Relaxed structures: P63/mmc Ti(10-10) on F-43m BAs(110)

6 cells of Ti(10-10) on 5 of BAs(110), with [1-210] along [1-1-2]; the film is strained by +3.1% and −3.9% in the plane and +0.4% along its normal. The learned potential PET-MAD placed the film on the substrate, for up to three pairs of terminations. DFT then relaxed up to 6 Å on each side of the interface, with the rest of the substrate held and the rest of the film rigid, and the same atoms of each slab alone.

The interface (As70B70Ti60), relaxed in r2SCAN+rVV10:
200
Lattice="3.3803 4.7805 0 -10.1409 9.5609 0 0 0 48" pbc="T T F"
As -0.004 1.116 6.831
As -3.384 5.897 6.831
As -0.003 5.897 6.831
As -6.764 10.677 6.831
As -3.384 10.677 6.831
B -1.693 2.119 7.358
B -5.073 6.899 7.358
B -1.693 6.899 7.358
B -8.454 11.68 7.358
B -5.073 11.68 7.358
As -1.69 3.611 8.672
As 1.69 3.611 8.672
B -3.381 4.776 8.657
B -0.001 4.776 8.657
As -8.451 8.392 8.672
As -5.071 8.392 8.672
As -1.69 8.392 8.672
B -6.762 9.556 8.657
B -3.381 9.556 8.657
B -6.762 14.337 8.657
As 0.003 1.188 10.358
B -1.688 2.383 10.375
As -3.378 5.969 10.358
As 0.003 5.969 10.358
B -5.068 7.164 10.375
B -1.688 7.164 10.375
As -6.758 10.749 10.358
As -3.378 10.749 10.358
B -8.448 11.944 10.375
B -5.068 11.944 10.375
B 0 0 12.05
As -1.69 3.585 12.05
As 1.69 3.585 12.05
B -3.38 4.78 12.05
B 0 4.78 12.05
As -8.451 8.366 12.05
As -5.07 8.366 12.05
As -1.69 8.366 12.05
B -6.761 9.561 12.05
B -3.38 9.561 12.05
As 0 1.195 13.741
B -1.69 2.39 13.741
B 1.69 2.39 13.741
As -3.38 5.976 13.741
As 0 5.976 13.741
B -5.07 7.171 13.741
B -1.69 7.171 13.741
As -6.761 10.756 13.741
As -3.38 10.756 13.741
B -5.07 11.951 13.741
B 0 0 15.431
As -1.69 3.585 15.431
As 1.69 3.585 15.431
B -3.38 4.78 15.431
B 0 4.78 15.431
As -8.451 8.366 15.431
As -5.07 8.366 15.431
As -1.69 8.366 15.431
B -6.761 9.561 15.431
B -3.38 9.561 15.431
As 0 1.195 17.121
B -1.69 2.39 17.121
B 1.69 2.39 17.121
As -3.38 5.976 17.121
As 0 5.976 17.121
B -5.07 7.171 17.121
B -1.69 7.171 17.121
As -6.761 10.756 17.121
As -3.38 10.756 17.121
B -5.07 11.951 17.121
B 0 0 18.811
As -1.69 3.585 18.811
As 1.69 3.585 18.811
B -3.38 4.78 18.811
B 0 4.78 18.811
As -8.451 8.366 18.811
As -5.07 8.366 18.811
As -1.69 8.366 18.811
B -6.761 9.561 18.811
B -3.38 9.561 18.811
As 0 1.195 20.501
B -1.69 2.39 20.501
B 1.69 2.39 20.501
As -3.38 5.976 20.501
As 0 5.976 20.501
B -5.07 7.171 20.501
B -1.69 7.171 20.501
As -6.761 10.756 20.501
As -3.38 10.756 20.501
B -5.07 11.951 20.501
B 0 0 22.191
As -1.69 3.585 22.191
As 1.69 3.585 22.191
B -3.38 4.78 22.191
B 0 4.78 22.191
As -8.451 8.366 22.191
As -5.07 8.366 22.191
As -1.69 8.366 22.191
B -6.761 9.561 22.191
B -3.38 9.561 22.191
As 0 1.195 23.881
B -1.69 2.39 23.881
B 1.69 2.39 23.881
As -3.38 5.976 23.881
As 0 5.976 23.881
B -5.07 7.171 23.881
B -1.69 7.171 23.881
As -6.761 10.756 23.881
As -3.38 10.756 23.881
B -5.07 11.951 23.881
As -8.463 8.355 25.545
As -1.691 8.404 25.526
B -3.368 9.578 25.546
As -1.68 3.568 25.562
As 1.684 3.557 25.626
B -3.368 4.78 25.562
B 0.006 4.757 25.562
B 3.367 4.765 25.615
As -5.061 8.393 25.554
B -6.777 9.549 25.578
B -1.688 2.357 27.245
As -3.362 6.019 27.234
As -0.046 6.015 27.191
B -5.021 7.216 27.229
B -1.689 7.237 27.177
As -3.327 10.797 27.218
B -5.09 11.87 27.151
As -6.786 10.692 27.317
As 0.002 1.128 27.4
B -8.46 11.928 27.354
As -1.772 3.671 28.834
As -8.397 8.165 28.826
B -3.336 4.887 28.945
As -4.968 8.471 28.915
B -3.297 9.758 28.947
B -0.391 5.138 28.954
As -1.615 8.278 28.956
B -6.759 9.5 29.063
As 1.726 3.279 29.243
B -10.053 9.554 29.285
Ti 1.448 6 29.749
Ti -4.798 6.107 30.099
Ti -6.681 11.239 30.708
Ti -0.283 4.092 30.806
Ti -1.812 6.175 30.9
Ti -3.121 8.735 30.887
Ti -8.268 9.086 30.979
Ti -3.334 3.705 31.067
Ti -3.948 11.193 31.136
Ti 0.64 1.716 31.211
Ti -5.768 8.55 31.371
Ti 2.54 4.178 31.514
Ti -5.192 5.348 32.828
Ti 0.523 5.539 32.849
Ti -1.319 2.856 32.979
Ti -3.652 7.456 32.955
Ti -7.442 10.282 33.151
Ti -5.734 12.474 33.164
Ti -2.314 5.199 33.691
Ti -0.805 7.726 33.724
Ti -4.635 9.95 33.683
Ti 1.487 3.073 33.791
Ti -0.07 0.561 33.895
Ti -6.386 7.667 33.885
Ti -0.411 4.133 35.522
Ti -4.354 6.523 35.522
Ti 1.28 6.523 35.522
Ti -8.298 8.914 35.522
Ti -2.664 8.914 35.522
Ti -6.608 11.304 35.522
Ti 0.716 1.743 36.371
Ti -3.228 4.133 36.371
Ti 2.406 4.133 36.371
Ti -1.537 6.523 36.371
Ti -5.481 8.914 36.371
Ti -3.791 11.304 36.371
Ti -1.262 2.938 38.053
Ti -5.205 5.328 38.053
Ti 0.429 5.328 38.053
Ti -3.515 7.718 38.053
Ti -7.459 10.109 38.053
Ti -5.769 12.499 38.053
Ti -0.132 0.551 38.891
Ti 1.559 2.941 38.891
Ti -2.385 5.331 38.891
Ti -6.329 7.721 38.891
Ti -0.695 7.721 38.891
Ti -4.638 10.112 38.891
Ti -0.418 4.117 40.479
Ti -4.362 6.508 40.479
Ti 1.272 6.508 40.479
Ti -8.306 8.898 40.479
Ti -2.672 8.898 40.479
Ti -6.616 11.288 40.479
Ti 0.709 1.737 41.3
Ti -3.234 4.127 41.3
Ti 2.4 4.127 41.3
Ti -1.544 6.517 41.3
Ti -5.488 8.908 41.3
Ti -3.798 11.298 41.3

The strained slab of P63/mmc Ti(10-10) alone (Ti60), relaxed in r2SCAN+rVV10:
60
Lattice="3.3803 4.7805 0 -10.1409 9.5609 0 0 0 24" pbc="T T F"
Ti -0.486 4.015 6.595
Ti -4.414 6.409 6.595
Ti 1.21 6.407 6.593
Ti -8.379 8.794 6.593
Ti -2.748 8.793 6.593
Ti -6.671 11.189 6.594
Ti 0.646 1.624 7.411
Ti -3.299 4.013 7.411
Ti 2.334 4.014 7.409
Ti -1.608 6.405 7.409
Ti -5.553 8.793 7.41
Ti -3.861 11.185 7.41
Ti -1.325 2.819 9.029
Ti -5.269 5.209 9.028
Ti 0.366 5.209 9.029
Ti -3.578 7.599 9.031
Ti -7.522 9.989 9.028
Ti -5.831 12.38 9.03
Ti -0.198 0.428 9.895
Ti 1.492 2.818 9.896
Ti -2.452 5.208 9.895
Ti -6.395 7.598 9.896
Ti -0.761 7.598 9.896
Ti -4.705 9.989 9.895
Ti -0.478 4.014 11.573
Ti -4.421 6.405 11.573
Ti 1.213 6.405 11.573
Ti -8.365 8.795 11.573
Ti -2.731 8.795 11.573
Ti -6.675 11.185 11.573
Ti 0.649 1.624 12.421
Ti -3.295 4.014 12.421
Ti 2.339 4.014 12.421
Ti -1.604 6.405 12.421
Ti -5.548 8.795 12.421
Ti -3.858 11.185 12.421
Ti -1.328 2.819 14.103
Ti -5.272 5.21 14.103
Ti 0.362 5.21 14.103
Ti -3.582 7.6 14.103
Ti -7.526 9.99 14.103
Ti -5.835 12.38 14.103
Ti -0.198 0.432 14.941
Ti 1.492 2.822 14.941
Ti -2.452 5.213 14.941
Ti -6.396 7.603 14.941
Ti -0.762 7.603 14.941
Ti -4.705 9.993 14.941
Ti -0.485 3.999 16.529
Ti -4.429 6.389 16.529
Ti 1.205 6.389 16.529
Ti -8.373 8.779 16.529
Ti -2.739 8.779 16.529
Ti -6.683 11.17 16.529
Ti 0.642 1.618 17.35
Ti -3.301 4.009 17.35
Ti 2.333 4.009 17.35
Ti -1.611 6.399 17.35
Ti -5.555 8.789 17.35
Ti -3.865 11.179 17.35
